Relaxed structures from a DFT study of a free-standing 0.92 nm diameter [10-10] nanowire of MoP (P-6m2); 26 atoms per repeat

They can include metastable forms, forms that only their symmetry keeps from distorting, and reference structures, such as a clean host or a free molecule. Many lattices were held, and may come from another functional.

A wire (13 Mo and 13 P atoms), relaxed in PBEsol:
26
Lattice="5.6048 0 0 0 19.6 0 0 -9.8 16.9741" pbc="T F F"
P 3.497 5.592 5.105
Mo 5.416 4.241 5.539
P 4.082 2.287 5.612
Mo 5.251 7.185 5.648
P 0.87 2.506 6.714
P 1.014 8.742 6.732
Mo 2.797 4.132 6.902
P 1.004 5.75 6.915
Mo 2.967 7.251 6.918
Mo 2.709 1.147 7.159
Mo 0.208 1.177 8.487
P 3.89 2.573 8.487
Mo 0.117 4.149 8.487
P 3.791 5.63 8.487
Mo 0.016 7.314 8.487
P 3.757 8.891 8.487
Mo 2.709 1.147 9.815
Mo 2.797 4.132 10.072
P 1.004 5.75 10.059
Mo 2.967 7.251 10.057
P 1.014 8.742 10.242
P 0.87 2.506 10.261
Mo 5.251 7.185 11.326
P 4.082 2.286 11.362
Mo 5.416 4.241 11.435
P 3.497 5.592 11.869

A wire (13 Mo and 13 P atoms), relaxed in r2SCAN:
26
Lattice="5.6048 0 0 0 19.6 0 0 -9.8 16.9741" pbc="T F F"
P 3.517 5.583 5.073
Mo 5.426 4.216 5.51
P 4.072 2.263 5.565
Mo 5.256 7.207 5.613
P 0.878 2.494 6.716
P 1.01 8.764 6.696
Mo 2.796 4.143 6.886
P 0.984 5.751 6.898
Mo 2.977 7.269 6.894
Mo 2.719 1.134 7.124
Mo 0.207 1.16 8.487
P 3.872 2.545 8.487
Mo 0.104 4.151 8.487
P 3.775 5.647 8.487
Mo 0.011 7.339 8.487
P 3.754 8.907 8.487
Mo 2.719 1.134 9.85
Mo 2.796 4.143 10.088
P 0.984 5.751 10.076
Mo 2.977 7.269 10.08
P 0.878 2.494 10.258
P 1.01 8.764 10.278
P 4.072 2.263 11.409
Mo 5.256 7.207 11.361
Mo 5.426 4.216 11.465
P 3.517 5.583 11.901

A wire (13 Mo and 13 P atoms), relaxed in r2SCAN:
26
Lattice="5.6048 0 0 0 19.6 0 0 -9.8 16.9741" pbc="T F F"
P 3.509 5.627 5.057
P 4.007 2.277 5.516
Mo 5.411 4.214 5.485
Mo 5.274 7.224 5.635
P 0.868 2.513 6.722
P 1.043 8.781 6.719
Mo 2.809 4.125 6.865
P 0.992 5.728 6.883
Mo 2.951 7.262 6.903
Mo 2.704 1.127 7.14
Mo 0.252 1.147 8.487
P 3.893 2.525 8.487
Mo 0.112 4.147 8.487
P 3.777 5.625 8.487
Mo 0.045 7.322 8.487
P 3.78 8.878 8.487
Mo 2.704 1.127 9.834
Mo 2.809 4.125 10.11
P 0.992 5.728 10.091
Mo 2.951 7.262 10.071
P 0.868 2.513 10.252
P 1.043 8.781 10.255
Mo 5.274 7.224 11.339
P 4.007 2.277 11.458
Mo 5.411 4.214 11.489
P 3.509 5.627 11.917
